Relaxed structures from a DFT study of CH2CH adsorbed on Ir(111) precovered with 3.9 C per nm²

They can include metastable forms and reference structures, such as a clean host or a free molecule. Learned potentials proposed many of the starting structures, and made any amorphous part.

A slab (C6H3Ir96), relaxed in rev-vdW-DF2 with the first 64 atoms held:
105
Lattice="10.9144 0 0 -5.4572 9.4522 0 0 0 27.5" pbc="T T F"
Ir 1.364 0.788 6
Ir 4.093 0.788 6
Ir 6.822 0.788 6
Ir 9.55 0.788 6
Ir 0 3.151 6
Ir 2.729 3.151 6
Ir 5.457 3.151 6
Ir 8.186 3.151 6
Ir -1.364 5.514 6
Ir 1.364 5.514 6
Ir 4.093 5.514 6
Ir 6.822 5.514 6
Ir -2.729 7.877 6
Ir 0 7.877 6
Ir 2.729 7.877 6
Ir 5.457 7.877 6
Ir 0 0 8.228
Ir 2.729 0 8.228
Ir 5.457 0 8.228
Ir 8.186 0 8.228
Ir -1.364 2.363 8.228
Ir 1.364 2.363 8.228
Ir 4.093 2.363 8.228
Ir 6.822 2.363 8.228
Ir -2.729 4.726 8.228
Ir 0 4.726 8.228
Ir 2.729 4.726 8.228
Ir 5.457 4.726 8.228
Ir -4.093 7.089 8.228
Ir -1.364 7.089 8.228
Ir 1.364 7.089 8.228
Ir 4.093 7.089 8.228
Ir 0 1.575 10.456
Ir 2.729 1.575 10.456
Ir 5.457 1.575 10.456
Ir 8.186 1.575 10.456
Ir -1.364 3.938 10.456
Ir 1.364 3.938 10.456
Ir 4.093 3.938 10.456
Ir 6.822 3.938 10.456
Ir -2.729 6.301 10.456
Ir 0 6.301 10.456
Ir 2.729 6.301 10.456
Ir 5.457 6.301 10.456
Ir -4.093 8.665 10.456
Ir -1.364 8.665 10.456
Ir 1.364 8.665 10.456
Ir 4.093 8.665 10.456
Ir 1.364 0.788 12.684
Ir 4.093 0.788 12.684
Ir 6.822 0.788 12.684
Ir 9.55 0.788 12.684
Ir 0 3.151 12.684
Ir 2.729 3.151 12.684
Ir 5.457 3.151 12.684
Ir 8.186 3.151 12.684
Ir -1.364 5.514 12.684
Ir 1.364 5.514 12.684
Ir 4.093 5.514 12.684
Ir 6.822 5.514 12.684
Ir -2.729 7.877 12.684
Ir 0 7.877 12.684
Ir 2.729 7.877 12.684
Ir 5.457 7.877 12.684
Ir 1.363 2.348 14.897
Ir -1.361 2.358 14.861
Ir 4.107 2.355 14.925
Ir 6.833 2.369 14.901
Ir 0.018 4.716 14.924
Ir 2.741 4.735 14.897
Ir 5.46 4.731 14.868
Ir 8.184 4.721 14.893
Ir -4.09 7.088 14.943
Ir -1.361 7.093 14.893
Ir 1.37 7.089 14.861
Ir 4.1 7.082 14.917
Ir -5.448 9.45 14.917
Ir -2.731 9.447 14.868
Ir 0 9.439 14.901
Ir 2.749 9.441 14.931
Ir 5.506 1.547 17.065
Ir 0.04 1.571 17.125
Ir 1.417 3.908 17.07
Ir 6.857 3.924 17.139
Ir -2.656 6.26 17.07
Ir 2.752 6.268 17.125
Ir -1.334 8.641 17.138
Ir 4.107 8.656 17.129
Ir 8.139 1.548 17.162
Ir 2.732 1.621 17.165
Ir 4.055 3.912 17.165
Ir -1.356 3.992 17.161
Ir -0.042 6.267 17.161
Ir 1.365 8.719 17.162
Ir 5.476 6.347 17.274
Ir -4.123 8.626 17.274
C -1.345 2.353 18.217
C 1.382 7.077 18.216
C 2.837 0.043 18.266
C 5.474 4.611 18.266
C 5.834 7.66 18.865
C 4.585 8.38 19.18
H 6.5 7.276 19.651
H 3.816 7.775 19.683
H 4.724 9.35 19.683

A slab (C6H3Ir96), relaxed in rev-vdW-DF2 with the first 64 atoms held:
105
Lattice="10.9144 0 0 -5.4572 9.4522 0 0 0 27.5" pbc="T T F"
Ir 1.364 0.788 6
Ir 4.093 0.788 6
Ir 6.822 0.788 6
Ir 9.55 0.788 6
Ir 0 3.151 6
Ir 2.729 3.151 6
Ir 5.457 3.151 6
Ir 8.186 3.151 6
Ir -1.364 5.514 6
Ir 1.364 5.514 6
Ir 4.093 5.514 6
Ir 6.822 5.514 6
Ir -2.729 7.877 6
Ir 0 7.877 6
Ir 2.729 7.877 6
Ir 5.457 7.877 6
Ir 0 0 8.228
Ir 2.729 0 8.228
Ir 5.457 0 8.228
Ir 8.186 0 8.228
Ir -1.364 2.363 8.228
Ir 1.364 2.363 8.228
Ir 4.093 2.363 8.228
Ir 6.822 2.363 8.228
Ir -2.729 4.726 8.228
Ir 0 4.726 8.228
Ir 2.729 4.726 8.228
Ir 5.457 4.726 8.228
Ir -4.093 7.089 8.228
Ir -1.364 7.089 8.228
Ir 1.364 7.089 8.228
Ir 4.093 7.089 8.228
Ir 0 1.575 10.456
Ir 2.729 1.575 10.456
Ir 5.457 1.575 10.456
Ir 8.186 1.575 10.456
Ir -1.364 3.938 10.456
Ir 1.364 3.938 10.456
Ir 4.093 3.938 10.456
Ir 6.822 3.938 10.456
Ir -2.729 6.301 10.456
Ir 0 6.301 10.456
Ir 2.729 6.301 10.456
Ir 5.457 6.301 10.456
Ir -4.093 8.665 10.456
Ir -1.364 8.665 10.456
Ir 1.364 8.665 10.456
Ir 4.093 8.665 10.456
Ir 1.364 0.788 12.684
Ir 4.093 0.788 12.684
Ir 6.822 0.788 12.684
Ir 9.55 0.788 12.684
Ir 0 3.151 12.684
Ir 2.729 3.151 12.684
Ir 5.457 3.151 12.684
Ir 8.186 3.151 12.684
Ir -1.364 5.514 12.684
Ir 1.364 5.514 12.684
Ir 4.093 5.514 12.684
Ir 6.822 5.514 12.684
Ir -2.729 7.877 12.684
Ir 0 7.877 12.684
Ir 2.729 7.877 12.684
Ir 5.457 7.877 12.684
Ir 2.746 0.002 14.88
Ir 5.458 0.005 14.864
Ir 4.098 2.349 14.911
Ir -1.361 2.37 14.868
Ir 1.365 2.373 14.907
Ir 6.843 2.366 14.925
Ir -2.724 4.717 14.878
Ir -0.012 4.712 14.903
Ir 2.751 4.717 14.92
Ir 5.457 4.73 14.908
Ir -4.09 7.083 14.907
Ir -1.345 7.079 14.93
Ir 1.369 7.091 14.902
Ir 4.094 7.085 14.859
Ir 2.73 9.447 14.91
Ir 5.46 9.439 14.912
Ir 0.057 1.5 17.133
Ir 8.173 1.531 17.141
Ir 4.129 3.896 17.142
Ir 0.049 6.245 17.07
Ir 5.492 6.29 17.13
Ir 1.382 8.634 17.133
Ir -4.028 8.692 17.082
Ir 4.105 8.682 17.136
Ir 2.674 1.602 17.2
Ir 5.471 1.624 17.156
Ir 1.407 3.939 17.194
Ir 6.757 3.935 17.161
Ir -1.314 3.957 17.249
Ir 2.669 6.265 17.153
Ir -2.731 6.377 17.16
Ir -1.417 8.649 17.154
C 9.581 2.22 18.245
C 8.099 4.795 18.248
C 4.083 7.068 18.21
C 0.002 9.45 18.217
C 2.301 2.924 18.784
C 3.568 3.578 19.167
H 1.587 2.556 19.539
H 4.287 2.931 19.691
H 3.458 4.545 19.682

A slab (C6H3Ir96), relaxed in rev-vdW-DF2 with the first 64 atoms held:
105
Lattice="10.9144 0 0 -5.4572 9.4522 0 0 0 27.5" pbc="T T F"
Ir 1.364 0.788 6
Ir 4.093 0.788 6
Ir 6.822 0.788 6
Ir 9.55 0.788 6
Ir 0 3.151 6
Ir 2.729 3.151 6
Ir 5.457 3.151 6
Ir 8.186 3.151 6
Ir -1.364 5.514 6
Ir 1.364 5.514 6
Ir 4.093 5.514 6
Ir 6.822 5.514 6
Ir -2.729 7.877 6
Ir 0 7.877 6
Ir 2.729 7.877 6
Ir 5.457 7.877 6
Ir 0 0 8.228
Ir 2.729 0 8.228
Ir 5.457 0 8.228
Ir 8.186 0 8.228
Ir -1.364 2.363 8.228
Ir 1.364 2.363 8.228
Ir 4.093 2.363 8.228
Ir 6.822 2.363 8.228
Ir -2.729 4.726 8.228
Ir 0 4.726 8.228
Ir 2.729 4.726 8.228
Ir 5.457 4.726 8.228
Ir -4.093 7.089 8.228
Ir -1.364 7.089 8.228
Ir 1.364 7.089 8.228
Ir 4.093 7.089 8.228
Ir 0 1.575 10.456
Ir 2.729 1.575 10.456
Ir 5.457 1.575 10.456
Ir 8.186 1.575 10.456
Ir -1.364 3.938 10.456
Ir 1.364 3.938 10.456
Ir 4.093 3.938 10.456
Ir 6.822 3.938 10.456
Ir -2.729 6.301 10.456
Ir 0 6.301 10.456
Ir 2.729 6.301 10.456
Ir 5.457 6.301 10.456
Ir -4.093 8.665 10.456
Ir -1.364 8.665 10.456
Ir 1.364 8.665 10.456
Ir 4.093 8.665 10.456
Ir 1.364 0.788 12.684
Ir 4.093 0.788 12.684
Ir 6.822 0.788 12.684
Ir 9.55 0.788 12.684
Ir 0 3.151 12.684
Ir 2.729 3.151 12.684
Ir 5.457 3.151 12.684
Ir 8.186 3.151 12.684
Ir -1.364 5.514 12.684
Ir 1.364 5.514 12.684
Ir 4.093 5.514 12.684
Ir 6.822 5.514 12.684
Ir -2.729 7.877 12.684
Ir 0 7.877 12.684
Ir 2.729 7.877 12.684
Ir 5.457 7.877 12.684
Ir 0.025 0 14.926
Ir 2.731 0.005 14.866
Ir 5.446 0.016 14.893
Ir 1.37 2.349 14.876
Ir 4.087 2.343 14.914
Ir 6.835 2.36 14.915
Ir 9.539 2.352 14.933
Ir 0 4.711 14.902
Ir 2.751 4.706 14.921
Ir 5.46 4.732 14.897
Ir 8.188 4.719 14.857
Ir -4.089 7.085 14.908
Ir -1.363 7.072 14.909
Ir 1.387 7.102 14.904
Ir 4.101 7.093 14.863
Ir 2.744 9.446 14.897
Ir -1.325 3.92 17.126
Ir 4.146 3.886 17.07
Ir 6.771 3.924 17.141
Ir -2.708 6.322 17.136
Ir 0.072 6.312 17.083
Ir 5.488 6.27 17.133
Ir -4.088 8.621 17.144
Ir -1.289 8.587 17.134
Ir 1.347 8.625 17.075
Ir 8.229 1.528 17.229
Ir -0.05 1.563 17.168
Ir 5.498 1.591 17.196
Ir 1.367 4 17.158
Ir 2.693 6.254 17.157
Ir 4.12 8.702 17.158
Ir 2.796 1.586 17.253
C -2.721 4.714 18.209
C 4.106 7.077 18.219
C 1.289 2.422 18.255
C -2.676 9.302 18.252
C 6.686 0.92 18.689
H 1.072 9.304 19.054
C 7.769 1.601 19.34
H 7.638 2.64 19.647
H 8.433 1.009 19.978

A slab (C6H3Ir96), relaxed in rev-vdW-DF2 with the first 64 atoms held:
105
Lattice="10.9144 0 0 -5.4572 9.4522 0 0 0 27.5" pbc="T T F"
Ir 1.364 0.788 6
Ir 4.093 0.788 6
Ir 6.822 0.788 6
Ir 9.55 0.788 6
Ir 0 3.151 6
Ir 2.729 3.151 6
Ir 5.457 3.151 6
Ir 8.186 3.151 6
Ir -1.364 5.514 6
Ir 1.364 5.514 6
Ir 4.093 5.514 6
Ir 6.822 5.514 6
Ir -2.729 7.877 6
Ir 0 7.877 6
Ir 2.729 7.877 6
Ir 5.457 7.877 6
Ir 0 0 8.228
Ir 2.729 0 8.228
Ir 5.457 0 8.228
Ir 8.186 0 8.228
Ir -1.364 2.363 8.228
Ir 1.364 2.363 8.228
Ir 4.093 2.363 8.228
Ir 6.822 2.363 8.228
Ir -2.729 4.726 8.228
Ir 0 4.726 8.228
Ir 2.729 4.726 8.228
Ir 5.457 4.726 8.228
Ir -4.093 7.089 8.228
Ir -1.364 7.089 8.228
Ir 1.364 7.089 8.228
Ir 4.093 7.089 8.228
Ir 0 1.575 10.456
Ir 2.729 1.575 10.456
Ir 5.457 1.575 10.456
Ir 8.186 1.575 10.456
Ir -1.364 3.938 10.456
Ir 1.364 3.938 10.456
Ir 4.093 3.938 10.456
Ir 6.822 3.938 10.456
Ir -2.729 6.301 10.456
Ir 0 6.301 10.456
Ir 2.729 6.301 10.456
Ir 5.457 6.301 10.456
Ir -4.093 8.665 10.456
Ir -1.364 8.665 10.456
Ir 1.364 8.665 10.456
Ir 4.093 8.665 10.456
Ir 1.364 0.788 12.684
Ir 4.093 0.788 12.684
Ir 6.822 0.788 12.684
Ir 9.55 0.788 12.684
Ir 0 3.151 12.684
Ir 2.729 3.151 12.684
Ir 5.457 3.151 12.684
Ir 8.186 3.151 12.684
Ir -1.364 5.514 12.684
Ir 1.364 5.514 12.684
Ir 4.093 5.514 12.684
Ir 6.822 5.514 12.684
Ir -2.729 7.877 12.684
Ir 0 7.877 12.684
Ir 2.729 7.877 12.684
Ir 5.457 7.877 12.684
Ir 2.732 0.003 14.893
Ir 5.456 0.003 14.873
Ir -1.36 2.372 14.896
Ir 1.373 2.365 14.875
Ir 4.083 2.363 14.929
Ir 6.826 2.354 14.922
Ir 0.012 4.712 14.921
Ir 2.734 4.715 14.886
Ir 5.462 4.726 14.903
Ir 8.183 4.724 14.868
Ir -1.353 7.089 14.909
Ir 1.365 7.09 14.9
Ir 4.098 7.083 14.908
Ir 6.822 7.083 14.903
Ir -5.441 9.444 14.926
Ir 2.726 9.45 14.884
Ir -0.069 1.524 17.142
Ir 2.738 1.511 17.132
Ir 8.215 1.544 17.061
Ir -1.323 3.902 17.13
Ir -2.686 6.332 17.141
Ir 0.02 6.299 17.054
Ir 2.74 6.376 17.141
Ir 5.458 1.62 17.172
Ir 4.177 3.943 17.154
Ir 6.791 3.896 17.156
Ir 5.479 6.343 17.163
Ir -4.073 8.586 17.201
Ir -1.416 8.629 17.163
Ir 1.433 8.642 17.154
Ir 4.065 8.68 17.18
Ir 1.353 3.953 17.26
C 1.343 2.215 18.244
C -2.705 4.714 18.215
C 0.009 9.422 18.212
C 2.856 4.816 18.253
C 5.906 7.587 18.782
C 4.688 8.321 19.18
H 6.583 7.147 19.531
H 3.938 7.714 19.711
H 4.864 9.272 19.706

A slab (C4Ir96), relaxed in rev-vdW-DF2 with the first 64 atoms held:
100
Lattice="10.9144 0 0 -5.4572 9.4522 0 0 0 27.5" pbc="T T F"
Ir 1.364 0.788 6
Ir 4.093 0.788 6
Ir 6.822 0.788 6
Ir 9.55 0.788 6
Ir 0 3.151 6
Ir 2.729 3.151 6
Ir 5.457 3.151 6
Ir 8.186 3.151 6
Ir -1.364 5.514 6
Ir 1.364 5.514 6
Ir 4.093 5.514 6
Ir 6.822 5.514 6
Ir -2.729 7.877 6
Ir 0 7.877 6
Ir 2.729 7.877 6
Ir 5.457 7.877 6
Ir 0 0 8.228
Ir 2.729 0 8.228
Ir 5.457 0 8.228
Ir 8.186 0 8.228
Ir -1.364 2.363 8.228
Ir 1.364 2.363 8.228
Ir 4.093 2.363 8.228
Ir 6.822 2.363 8.228
Ir -2.729 4.726 8.228
Ir 0 4.726 8.228
Ir 2.729 4.726 8.228
Ir 5.457 4.726 8.228
Ir -4.093 7.089 8.228
Ir -1.364 7.089 8.228
Ir 1.364 7.089 8.228
Ir 4.093 7.089 8.228
Ir 0 1.575 10.456
Ir 2.729 1.575 10.456
Ir 5.457 1.575 10.456
Ir 8.186 1.575 10.456
Ir -1.364 3.938 10.456
Ir 1.364 3.938 10.456
Ir 4.093 3.938 10.456
Ir 6.822 3.938 10.456
Ir -2.729 6.301 10.456
Ir 0 6.301 10.456
Ir 2.729 6.301 10.456
Ir 5.457 6.301 10.456
Ir -4.093 8.665 10.456
Ir -1.364 8.665 10.456
Ir 1.364 8.665 10.456
Ir 4.093 8.665 10.456
Ir 1.364 0.788 12.684
Ir 4.093 0.788 12.684
Ir 6.822 0.788 12.684
Ir 9.55 0.788 12.684
Ir 0 3.151 12.684
Ir 2.729 3.151 12.684
Ir 5.457 3.151 12.684
Ir 8.186 3.151 12.684
Ir -1.364 5.514 12.684
Ir 1.364 5.514 12.684
Ir 4.093 5.514 12.684
Ir 6.822 5.514 12.684
Ir -2.729 7.877 12.684
Ir 0 7.877 12.684
Ir 2.729 7.877 12.684
Ir 5.457 7.877 12.684
Ir 5.464 0.002 14.867
Ir -1.365 2.366 14.87
Ir 1.356 2.363 14.892
Ir 4.109 2.353 14.896
Ir 6.847 2.36 14.931
Ir -0.014 4.71 14.909
Ir 2.744 4.732 14.902
Ir 5.463 4.732 14.904
Ir 8.189 4.716 14.878
Ir -1.347 7.077 14.922
Ir 1.37 7.1 14.904
Ir 4.096 7.09 14.862
Ir 6.822 7.083 14.908
Ir -2.713 9.449 14.889
Ir 2.731 9.447 14.915
Ir 5.454 9.441 14.917
Ir 8.182 1.53 17.147
Ir 2.708 1.595 17.074
Ir 1.407 3.943 17.077
Ir 4.084 3.878 17.084
Ir 0.037 6.257 17.071
Ir 5.488 6.277 17.133
Ir 1.385 8.636 17.141
Ir -4.029 8.688 17.09
Ir 4.107 8.679 17.145
Ir 0.096 1.517 17.151
Ir 5.456 1.635 17.169
Ir 6.747 3.931 17.169
Ir 2.666 6.25 17.166
Ir -2.734 6.373 17.163
Ir -1.413 8.636 17.157
Ir -1.315 3.953 17.254
C 9.594 2.22 18.244
C 8.093 4.795 18.25
C 4.092 7.058 18.21
C -0.001 9.447 18.217
